Relaxed crystal structures

LiGa2AsSe2 (I-4m2), relaxed in r2SCAN:
{"group": "I-4m2", "cell": {"a": 3.962, "c": 17.619}, "sites": [["Li", "2a", 0, 0, 0], ["Ga", "4e", 0, 0, 0.3304], ["As", "2c", 0, 0.5, 0.25], ["Se", "4f", 0, 0.5, 0.9116]]}

LiGaAl2As2Se2 (P-4m2), relaxed in r2SCAN:
{"group": "P-4m2", "cell": {"a": 3.972, "c": 11.633}, "sites": [["Li", "1a", 0, 0, 0], ["Ga", "1d", 0, 0, 0.5], ["Al", "2f", 0.5, 0.5, 0.2552], ["As", "2g", 0, 0.5, 0.3772], ["Se", "2g", 0, 0.5, 0.8648]]}

Li2AgAsS4 (I-4), relaxed in r2SCAN:
{"group": "I-4", "cell": {"a": 5.627, "c": 10.785}, "sites": [["As", "2a", 0, 0, 0], ["Li", "2b", 0, 0, 0.5], ["Ag", "2c", 0, 0.5, 0.25], ["Li", "2d", 0, 0.5, 0.75], ["S", "8g", 0.2333, 0.2158, 0.1163]]}

NaGaAl2As2Se2 (P-4m2), relaxed in r2SCAN:
{"group": "P-4m2", "cell": {"a": 3.986, "c": 12.484}, "sites": [["Na", "1a", 0, 0, 0], ["Ga", "1d", 0, 0, 0.5], ["Al", "2f", 0.5, 0.5, 0.2726], ["As", "2g", 0, 0.5, 0.3858], ["Se", "2g", 0, 0.5, 0.8385]]}

LiGaAl3As3Se2 (Imm2), relaxed in r2SCAN:
{"group": "Imm2", "cell": {"a": 3.981, "b": 3.983, "c": 28.931}, "sites": [["Li", "2a", 0, 0, 0], ["Al", "2a", 0, 0, 0.6023], ["Ga", "2a", 0, 0, 0.2005], ["Al", "2a", 0, 0, 0.7991], ["Al", "2a", 0, 0, 0.3977], ["As", "2b", 0, 0.5, 0.1512], ["As", "2b", 0, 0.5, 0.7499], ["As", "2b", 0, 0.5, 0.3486], ["Se", "2b", 0, 0.5, 0.5542], ["Se", "2b", 0, 0.5, 0.9459]]}

LiGaAl2As2Se2 (Pmc21), relaxed in r2SCAN:
{"group": "Pmc2_1", "cell": {"a": 3.963, "b": 14.128, "c": 6.58}, "sites": [["Li", "2b", 0.5, 0.0851, 0.497], ["Al", "2a", 0, 0.1751, -0.0016], ["Al", "2a", 0, 0.3358, 0.4787], ["Ga", "2b", 0.5, 0.418, -0.0191], ["Se", "2b", 0.5, 0.0907, 0.8851], ["Se", "2a", 0, 0.1755, 0.3619], ["As", "2a", 0, 0.3346, 0.8543], ["As", "2b", 0.5, 0.419, 0.3551]]}

LiGaAl2As2Se2 (Pmc21), relaxed in r2SCAN:
{"group": "Pmc2_1", "cell": {"a": 3.961, "b": 28.265, "c": 6.583}, "sites": [["Al", "2b", 0.5, 0.0391, 0.4939], ["Li", "2a", 0, 0.0845, 0.9948], ["Li", "2a", 0, 0.1696, 0.4959], ["Al", "2b", 0.5, 0.2147, 0.998], ["Al", "2b", 0.5, 0.295, 0.4783], ["Ga", "2a", 0, 0.3361, 0.9807], ["Ga", "2a", 0, 0.4181, 0.4808], ["Al", "2b", 0.5, 0.4587, 0.9806], ["Se", "2b", 0.5, 0.039, 0.859], ["Se", "2a", 0, 0.0819, 0.3843], ["Se", "2a", 0, 0.1725, 0.8843], ["Se", "2b", 0.5, 0.2149, 0.3613], ["As", "2b", 0.5, 0.2944, 0.8538], ["As", "2a", 0, 0.3366, 0.3548], ["As", "2a", 0, 0.4176, 0.8545], ["As", "2b", 0.5, 0.4596, 0.3543]]}
